Relaxed structures: I4/mmm ZrAl3(101) on P63/mmc Ta3AlC2(0001)

2 cells of ZrAl3(101) on 9 of Ta3AlC2(0001), with [010] along [5-4-10]; the film is strained by +4.2% and +0.8% in the plane and −1.4% along its normal. The learned potential PET-MAD placed the film on the substrate, for up to three pairs of terminations. DFT then relaxed up to 6 Å on each side of the interface, with the rest of the substrate held and the rest of the film rigid, and the same atoms of each slab alone.

The interface (54 Al, 36 C, 54 Ta and 12 Zr atoms), relaxed in r2SCAN+rVV10:
156
Lattice="-1.5407 8.0054 0 -9.2439 0 0 0 0 43.2" pbc="T T F"
Al -7.703 2.662 6.932
Al -4.622 2.662 6.932
Al -1.54 2.662 6.932
Al -9.244 5.331 6.932
Al -6.162 5.331 6.932
Al -3.081 5.331 6.932
Al -7.703 7.999 6.932
Al -4.622 7.999 6.932
Al -1.54 7.999 6.932
Ta -9.247 1.78 9.128
Ta -6.166 1.78 9.128
Ta -3.085 1.78 9.128
Ta -7.707 4.449 9.128
Ta -4.625 4.449 9.128
Ta -1.544 4.449 9.128
Ta -9.247 7.117 9.128
Ta -6.166 7.117 9.128
Ta -3.085 7.117 9.128
C -7.705 0.889 10.372
C -4.624 0.889 10.372
C -1.542 0.889 10.372
C -9.246 3.558 10.372
C -6.164 3.558 10.372
C -3.083 3.558 10.372
C -7.705 6.226 10.372
C -4.624 6.226 10.372
C -1.542 6.226 10.372
Ta -6.163 0 11.683
Ta -3.081 0 11.683
Ta 0 0 11.683
Ta -7.703 2.668 11.683
Ta -4.622 2.668 11.683
Ta -1.541 2.668 11.683
Ta -9.244 5.337 11.683
Ta -6.163 5.337 11.683
Ta -3.081 5.337 11.683
C -9.244 1.779 12.991
C -6.163 1.779 12.991
C -3.081 1.779 12.991
C -7.703 4.447 12.991
C -4.622 4.447 12.991
C -1.541 4.447 12.991
C -9.244 7.116 12.991
C -6.163 7.116 12.991
C -3.081 7.116 12.991
Ta -7.703 0.889 14.258
Ta -4.622 0.889 14.258
Ta -1.541 0.889 14.258
Ta -9.244 3.558 14.258
Ta -6.163 3.558 14.258
Ta -3.081 3.558 14.258
Ta -7.703 6.226 14.258
Ta -4.622 6.226 14.258
Ta -1.541 6.226 14.258
Al -6.163 0 16.472
Al -3.081 0 16.472
Al 0 0 16.472
Al -7.703 2.668 16.472
Al -4.622 2.668 16.472
Al -1.541 2.668 16.472
Al -9.244 5.337 16.472
Al -6.163 5.337 16.472
Al -3.081 5.337 16.472
Ta -7.703 0.889 18.685
Ta -4.622 0.889 18.685
Ta -1.541 0.889 18.685
Ta -9.244 3.558 18.685
Ta -6.163 3.558 18.685
Ta -3.081 3.558 18.685
Ta -7.703 6.226 18.685
Ta -4.622 6.226 18.685
Ta -1.541 6.226 18.685
C -9.24 1.768 19.947
C -3.072 1.788 19.936
C -7.715 4.44 19.949
C -4.621 4.449 19.941
C -1.526 4.453 19.943
C -6.17 7.128 19.948
C -3.067 7.129 19.945
C -6.172 1.771 19.951
C -9.238 7.116 19.958
Ta -3.075 0.006 21.24
Ta -4.629 2.66 21.227
Ta -3.063 5.344 21.237
Ta -6.179 5.351 21.23
Ta -9.232 0.002 21.288
Ta -6.163 0.001 21.319
Ta -7.703 2.653 21.278
Ta -1.526 2.682 21.268
Ta -9.248 5.342 21.286
C -1.505 0.906 22.548
C -6.205 3.532 22.527
C -3.049 3.563 22.526
C -4.616 6.257 22.489
C -7.687 0.903 22.639
C -4.627 0.886 22.596
C -9.279 3.549 22.616
C -7.709 6.231 22.599
C -1.534 6.222 22.595
Ta -4.655 4.447 23.618
Ta -3.033 1.768 23.726
Ta -7.752 4.431 23.779
Ta -6.117 7.09 23.846
Ta -3.089 7.146 23.784
Ta -9.253 1.765 23.88
Ta -6.135 1.82 23.949
Ta -1.596 4.484 23.948
Ta -9.249 7.115 23.902
Al -3.838 3.129 25.75
Al -4.201 5.843 25.762
Al -6.248 4.083 25.998
Al -7.464 7.904 26.061
Al -3.074 0.425 26.204
Al -8.679 5.457 26.208
Al -7.848 1.706 26.313
Zr -1.187 2.985 26.721
Zr -1.819 7.074 26.708
Zr -5.195 2.118 27.918
Al -3.44 4.597 27.864
Zr -5.931 6.218 27.925
Al -7.749 3.642 28.343
Al -8.528 7.662 28.438
Al -9.431 1.181 28.715
Al -10.119 5.174 28.727
Al -3.447 6.9 29.218
Al -2.637 2.521 29.255
Al -4.443 0.235 29.802
Al -5.287 4.203 29.817
Al -6.944 1.764 30.268
Al -7.696 5.742 30.274
Zr -9.501 3.241 30.77
Zr -10.271 7.243 30.756
Al -1.85 0.8 31.22
Al -2.621 4.802 31.22
Zr -4.225 2.351 31.652
Zr -4.995 6.354 31.652
Al -6.857 3.845 32.148
Al -7.628 7.848 32.148
Al -8.593 1.361 32.737
Al -9.364 5.363 32.737
Al -1.757 2.905 33.198
Al -2.528 6.908 33.198
Al -3.388 0.451 33.552
Al -4.158 4.453 33.552
Al -5.992 1.958 33.915
Al -6.763 5.961 33.915
Zr -8.568 3.461 34.702
Zr -9.338 7.464 34.702
Al -1.023 0.971 35.224
Al -1.793 4.974 35.224
Zr -3.422 2.516 35.45
Zr -4.192 6.519 35.45
Al -5.006 0.08 35.781
Al -5.776 4.083 35.781
Al -6.846 1.781 36.408
Al -7.616 5.784 36.408

The strained slab of I4/mmm ZrAl3(101) alone (36 Al and 12 Zr atoms), relaxed in r2SCAN+rVV10:
48
Lattice="-1.5407 8.0054 0 -9.2439 0 0 0 0 24" pbc="T T F"
Al -3.729 3.029 6.53
Al -4.137 5.82 6.473
Al -6.171 4.006 7.069
Al -7.701 7.813 7.169
Al -7.932 1.65 7.614
Al -8.625 5.387 7.593
Zr -1.888 7.037 7.935
Zr -1.226 3.068 7.98
Al -2.826 0.564 8.089
Al -3.547 4.587 8.718
Zr -5.216 2.068 8.922
Zr -5.993 6.163 8.917
Al -7.753 3.64 9.463
Al -8.597 7.622 9.599
Al -0.329 1.131 9.86
Al -1.059 5.143 9.909
Al -3.517 6.758 10.323
Al -2.74 2.602 10.35
Al -4.434 0.205 10.832
Al -5.275 4.191 10.852
Al -6.984 1.734 11.359
Al -7.739 5.707 11.373
Zr -9.564 3.204 11.864
Zr -10.337 7.218 11.864
Al -1.912 0.766 12.307
Al -2.682 4.768 12.307
Zr -4.286 2.317 12.739
Zr -5.056 6.32 12.739
Al -6.919 3.811 13.236
Al -7.689 7.814 13.236
Al -8.654 1.326 13.825
Al -9.425 5.329 13.825
Al -1.819 2.871 14.286
Al -2.589 6.874 14.286
Al -3.449 0.416 14.639
Al -4.219 4.419 14.639
Al -6.054 1.924 15.002
Al -6.824 5.927 15.002
Zr -8.629 3.427 15.789
Zr -9.4 7.43 15.789
Al -1.084 0.937 16.311
Al -1.854 4.939 16.311
Zr -3.483 2.482 16.538
Zr -4.254 6.485 16.538
Al -5.067 0.046 16.869
Al -5.838 4.048 16.869
Al -6.907 1.747 17.496
Al -7.677 5.749 17.496

The interface (54 Al, 36 C, 54 Ta and 12 Zr atoms), relaxed in r2SCAN+rVV10:
156
Lattice="-1.5407 8.0054 0 -9.2439 0 0 0 0 43.2" pbc="T T F"
Al -7.703 2.662 6.893
Al -4.622 2.662 6.893
Al -1.54 2.662 6.893
Al -9.244 5.331 6.893
Al -6.162 5.331 6.893
Al -3.081 5.331 6.893
Al -7.703 7.999 6.893
Al -4.622 7.999 6.893
Al -1.54 7.999 6.893
Ta -9.247 1.78 9.089
Ta -6.166 1.78 9.089
Ta -3.085 1.78 9.089
Ta -7.707 4.449 9.089
Ta -4.625 4.449 9.089
Ta -1.544 4.449 9.089
Ta -9.247 7.117 9.089
Ta -6.166 7.117 9.089
Ta -3.085 7.117 9.089
C -7.705 0.889 10.333
C -4.624 0.889 10.333
C -1.542 0.889 10.333
C -9.246 3.558 10.333
C -6.164 3.558 10.333
C -3.083 3.558 10.333
C -7.705 6.226 10.333
C -4.624 6.226 10.333
C -1.542 6.226 10.333
Ta -6.163 0 11.645
Ta -3.081 0 11.645
Ta 0 0 11.645
Ta -7.703 2.668 11.645
Ta -4.622 2.668 11.645
Ta -1.541 2.668 11.645
Ta -9.244 5.337 11.645
Ta -6.163 5.337 11.645
Ta -3.081 5.337 11.645
C -9.244 1.779 12.952
C -6.163 1.779 12.952
C -3.081 1.779 12.952
C -7.703 4.447 12.952
C -4.622 4.447 12.952
C -1.541 4.447 12.952
C -9.244 7.116 12.952
C -6.163 7.116 12.952
C -3.081 7.116 12.952
Ta -7.703 0.889 14.22
Ta -4.622 0.889 14.22
Ta -1.541 0.889 14.22
Ta -9.244 3.558 14.22
Ta -6.163 3.558 14.22
Ta -3.081 3.558 14.22
Ta -7.703 6.226 14.22
Ta -4.622 6.226 14.22
Ta -1.541 6.226 14.22
Al -6.163 0 16.433
Al -3.081 0 16.433
Al 0 0 16.433
Al -7.703 2.668 16.433
Al -4.622 2.668 16.433
Al -1.541 2.668 16.433
Al -9.244 5.337 16.433
Al -6.163 5.337 16.433
Al -3.081 5.337 16.433
Ta -7.703 0.889 18.646
Ta -4.622 0.889 18.646
Ta -1.541 0.889 18.646
Ta -9.244 3.558 18.646
Ta -6.163 3.558 18.646
Ta -3.081 3.558 18.646
Ta -7.703 6.226 18.646
Ta -4.622 6.226 18.646
Ta -1.541 6.226 18.646
C -9.233 1.78 19.901
C -6.158 1.768 19.91
C -3.087 1.779 19.901
C -7.699 4.443 19.91
C -4.629 4.446 19.91
C -1.532 4.459 19.9
C -9.233 7.122 19.909
C -6.168 7.112 19.912
C -3.083 7.127 19.902
Ta -3.094 0 21.22
Ta -7.696 2.662 21.245
Ta -4.631 2.67 21.227
Ta -1.533 2.667 21.177
Ta -9.226 5.348 21.22
Ta -6.162 5.336 21.242
Ta -3.088 5.347 21.198
Ta -10.781 8.002 21.215
Ta -6.153 0 21.261
C -1.562 0.887 22.497
C -9.213 3.536 22.506
C -6.167 3.542 22.541
C -3.081 3.61 22.487
C -4.655 6.211 22.53
C -1.529 6.254 22.516
C -7.686 0.897 22.555
C -4.623 0.874 22.559
C -7.7 6.224 22.569
Ta -3.086 1.87 23.693
Ta -1.486 4.461 23.665
Ta -3.137 7.092 23.734
Ta -9.273 1.743 23.768
Ta -7.697 4.413 23.799
Ta -4.654 4.438 23.814
Ta -9.237 7.161 23.85
Ta -6.129 1.785 23.872
Ta -6.168 7.099 23.851
Al -2.834 0.469 25.757
Al -2.905 4.988 25.759
Al -1.341 2.873 25.952
Al -1.866 7.493 26.038
Al -6.363 4.143 26.25
Al -5.68 0.028 26.298
Zr -8.957 5.514 26.32
Zr -7.961 1.736 26.394
Zr -4.106 2.563 27.094
Zr -4.763 6.379 27.24
Al -1.402 1.033 27.984
Al -2.199 5.011 28.123
Al -8.978 3.505 28.305
Al -9.56 7.537 28.282
Al -7.226 5.944 28.624
Al -6.425 1.992 28.668
Al -4.046 0.423 29.114
Al -4.8 4.396 29.195
Al -3.067 6.94 29.749
Al -2.304 2.859 29.753
Zr -8.869 1.419 30.217
Zr -9.639 5.439 30.221
Al -7.297 3.872 30.669
Al -8.047 7.876 30.66
Zr -4.939 2.31 31.122
Zr -5.71 6.313 31.122
Al -2.349 0.813 31.62
Al -3.12 4.815 31.62
Al -9.855 3.289 32.086
Al -10.626 7.292 32.086
Al -7.374 1.76 32.615
Al -8.144 5.763 32.615
Al -4.95 0.213 33.097
Al -5.72 4.216 33.097
Al -3.169 2.717 33.509
Al -3.939 6.72 33.509
Zr -0.606 1.206 33.966
Zr -1.377 5.209 33.966
Al -8.216 3.665 34.611
Al -8.987 7.668 34.611
Zr -5.818 2.112 35.018
Zr -6.589 6.115 35.018
Al -3.213 0.628 35.348
Al -3.984 4.631 35.348
Al -1.623 3.076 35.866
Al -2.393 7.079 35.866
Al -8.392 1.553 36.415
Al -9.163 5.556 36.415

The strained slab of I4/mmm ZrAl3(101) alone (36 Al and 12 Zr atoms), relaxed in r2SCAN+rVV10:
48
Lattice="-1.5407 8.0054 0 -9.2439 0 0 0 0 24" pbc="T T F"
Al -2.287 0.888 6.561
Al -3.057 4.891 6.561
Al -1.195 3.194 7.045
Al -1.965 7.197 7.045
Zr -8.083 1.621 7.442
Zr -8.854 5.624 7.442
Al -5.662 0.086 7.765
Al -6.432 4.088 7.765
Zr -3.975 2.578 8.254
Zr -4.746 6.58 8.254
Al -1.406 1.054 9.015
Al -2.176 5.056 9.015
Al -8.836 3.556 9.338
Al -9.606 7.559 9.338
Al -6.42 2.012 9.724
Al -7.191 6.014 9.724
Al -3.987 0.478 10.212
Al -4.758 4.481 10.212
Al -2.275 2.952 10.778
Al -3.046 6.955 10.778
Zr -8.869 1.466 11.257
Zr -9.64 5.468 11.257
Al -7.264 3.92 11.704
Al -8.035 7.922 11.704
Zr -4.914 2.358 12.176
Zr -5.684 6.361 12.176
Al -2.324 0.861 12.674
Al -3.095 4.863 12.674
Al -9.831 3.337 13.139
Al -10.601 7.34 13.139
Al -7.349 1.808 13.669
Al -8.119 5.811 13.669
Al -4.925 0.261 14.151
Al -5.695 4.264 14.151
Al -3.144 2.765 14.563
Al -3.914 6.768 14.563
Zr -0.581 1.254 15.02
Zr -1.352 5.257 15.02
Al -8.191 3.713 15.665
Al -8.962 7.716 15.665
Zr -5.793 2.16 16.071
Zr -6.564 6.163 16.071
Al -3.188 0.676 16.401
Al -3.959 4.679 16.401
Al -1.598 3.124 16.92
Al -2.368 7.127 16.92
Al -8.367 1.601 17.469
Al -9.138 5.604 17.469

The interface (54 Al, 36 C, 54 Ta and 12 Zr atoms), relaxed in r2SCAN+rVV10:
156
Lattice="-1.5407 8.0054 0 -9.2439 0 0 0 0 43.2" pbc="T T F"
Al -7.703 2.662 6.82
Al -4.622 2.662 6.82
Al -1.54 2.662 6.82
Al -9.244 5.331 6.82
Al -6.162 5.331 6.82
Al -3.081 5.331 6.82
Al -7.703 7.999 6.82
Al -4.622 7.999 6.82
Al -1.54 7.999 6.82
Ta -9.247 1.78 9.015
Ta -6.166 1.78 9.015
Ta -3.085 1.78 9.015
Ta -7.707 4.449 9.015
Ta -4.625 4.449 9.015
Ta -1.544 4.449 9.015
Ta -9.247 7.117 9.015
Ta -6.166 7.117 9.015
Ta -3.085 7.117 9.015
C -7.705 0.889 10.26
C -4.624 0.889 10.26
C -1.542 0.889 10.26
C -9.246 3.558 10.26
C -6.164 3.558 10.26
C -3.083 3.558 10.26
C -7.705 6.226 10.26
C -4.624 6.226 10.26
C -1.542 6.226 10.26
Ta -6.163 0 11.571
Ta -3.081 0 11.571
Ta 0 0 11.571
Ta -7.703 2.668 11.571
Ta -4.622 2.668 11.571
Ta -1.541 2.668 11.571
Ta -9.244 5.337 11.571
Ta -6.163 5.337 11.571
Ta -3.081 5.337 11.571
C -9.244 1.779 12.878
C -6.163 1.779 12.878
C -3.081 1.779 12.878
C -7.703 4.447 12.878
C -4.622 4.447 12.878
C -1.541 4.447 12.878
C -9.244 7.116 12.878
C -6.163 7.116 12.878
C -3.081 7.116 12.878
Ta -7.703 0.889 14.146
Ta -4.622 0.889 14.146
Ta -1.541 0.889 14.146
Ta -9.244 3.558 14.146
Ta -6.163 3.558 14.146
Ta -3.081 3.558 14.146
Ta -7.703 6.226 14.146
Ta -4.622 6.226 14.146
Ta -1.541 6.226 14.146
Al -6.163 0 16.359
Al -3.081 0 16.359
Al 0 0 16.359
Al -7.703 2.668 16.359
Al -4.622 2.668 16.359
Al -1.541 2.668 16.359
Al -9.244 5.337 16.359
Al -6.163 5.337 16.359
Al -3.081 5.337 16.359
Ta -7.703 0.889 18.573
Ta -4.622 0.889 18.573
Ta -1.541 0.889 18.573
Ta -9.244 3.558 18.573
Ta -6.163 3.558 18.573
Ta -3.081 3.558 18.573
Ta -7.703 6.226 18.573
Ta -4.622 6.226 18.573
Ta -1.541 6.226 18.573
C -9.243 1.786 19.83
C -6.164 1.78 19.838
C -3.086 1.783 19.835
C -7.702 4.442 19.829
C -4.63 4.448 19.828
C -1.537 4.445 19.829
C -9.237 7.11 19.832
C -6.162 7.117 19.834
C -3.09 7.12 19.826
Ta -9.239 0.003 21.121
Ta -9.243 5.325 21.145
Ta -6.173 5.337 21.148
Ta -3.087 5.33 21.134
Ta -6.16 0.005 21.154
Ta -3.093 0.01 21.163
Ta -7.706 2.668 21.171
Ta -4.628 2.662 21.152
Ta -1.537 2.666 21.152
C -3.086 3.578 22.446
C -4.648 6.226 22.449
C -1.535 6.215 22.393
C -7.694 0.881 22.451
C -4.628 0.909 22.477
C -1.541 0.905 22.452
C -9.233 3.532 22.483
C -6.207 3.557 22.482
C -7.687 6.227 22.464
Ta -9.242 7.101 23.644
Ta -3.073 7.097 23.606
Ta -9.218 1.732 23.708
Ta -6.2 1.771 23.725
Ta -3.077 1.84 23.739
Ta -4.693 4.452 23.677
Ta -1.54 4.463 23.703
Ta -6.175 7.16 23.746
Ta -7.715 4.488 23.781
Al -1.567 6.61 25.796
Al -1.032 2.734 25.861
Zr -2.564 0.113 26.076
Al -4.878 1.753 26.148
Zr -3.3 4.256 26.146
Al -5.848 5.598 26.057
Zr -7.368 3.144 26.538
Zr -8.087 7.333 26.504
Al -9.169 0.789 27.393
Al -9.942 4.789 27.484
Al -2.589 2.232 27.966
Al -3.273 6.301 27.974
Al -5.025 3.79 28.245
Al -5.801 7.8 28.252
Al -7.417 5.335 28.588
Al -6.674 1.344 28.661
Al -9.148 2.854 29.25
Al -9.892 6.875 29.284
Zr -1.751 0.357 29.81
Zr -2.532 4.348 29.808
Al -4.915 5.907 30.244
Al -4.157 1.896 30.254
Zr -6.512 3.467 30.629
Zr -7.28 7.448 30.637
Al -8.308 0.949 31.183
Al -9.079 4.952 31.183
Al -1.532 2.48 31.646
Al -2.302 6.483 31.646
Al -3.281 0.001 32.152
Al -4.051 4.004 32.152
Al -5.74 1.541 32.649
Al -6.51 5.544 32.649
Al -8.257 3.059 33.115
Al -9.027 7.061 33.115
Zr -0.828 0.538 33.573
Zr -1.599 4.541 33.573
Al -3.193 2.101 34.056
Al -3.964 6.104 34.056
Zr -5.595 3.658 34.555
Zr -6.365 7.66 34.555
Al -7.451 1.155 34.924
Al -8.221 5.158 34.924
Al -0.693 2.635 35.516
Al -1.463 6.638 35.516
Al -2.288 0.182 36.049
Al -3.059 4.185 36.049
Al -4.413 1.824 36.467
Al -5.184 5.827 36.467

The strained slab of I4/mmm ZrAl3(101) alone (36 Al and 12 Zr atoms), relaxed in r2SCAN+rVV10:
48
Lattice="-1.5407 8.0054 0 -9.2439 0 0 0 0 24" pbc="T T F"
Al -0.895 2.583 6.595
Al -1.666 6.586 6.595
Zr -2.556 0.146 6.871
Zr -3.327 4.149 6.871
Al -4.994 1.694 7.196
Al -5.764 5.696 7.196
Zr -7.403 3.244 7.688
Zr -8.174 7.246 7.688
Al -9.189 0.72 8.283
Al -9.959 4.723 8.283
Al -2.556 2.226 8.757
Al -3.326 6.229 8.757
Al -4.994 3.779 9.134
Al -5.764 7.782 9.134
Al -6.68 1.309 9.615
Al -7.45 5.312 9.615
Al -9.161 2.824 10.143
Al -9.931 6.827 10.143
Zr -1.769 0.309 10.676
Zr -2.539 4.312 10.676
Al -4.142 1.868 11.125
Al -4.912 5.871 11.125
Zr -6.516 3.427 11.539
Zr -7.286 7.43 11.539
Al -8.324 0.909 12.076
Al -9.095 4.912 12.076
Al -1.548 2.441 12.539
Al -2.318 6.443 12.539
Al -4.067 3.964 13.045
Al -4.837 7.967 13.045
Al -5.756 1.501 13.542
Al -6.526 5.504 13.542
Al -8.273 3.019 14.008
Al -9.043 7.022 14.008
Zr -0.844 0.499 14.466
Zr -1.615 4.501 14.466
Al -3.209 2.061 14.948
Al -3.98 6.064 14.948
Zr -5.611 3.618 15.448
Zr -6.381 7.621 15.448
Al -7.467 1.116 15.817
Al -8.237 5.119 15.817
Al -0.709 2.596 16.409
Al -1.479 6.598 16.409
Al -2.304 0.142 16.942
Al -3.075 4.145 16.942
Al -4.429 1.785 17.36
Al -5.2 5.787 17.36
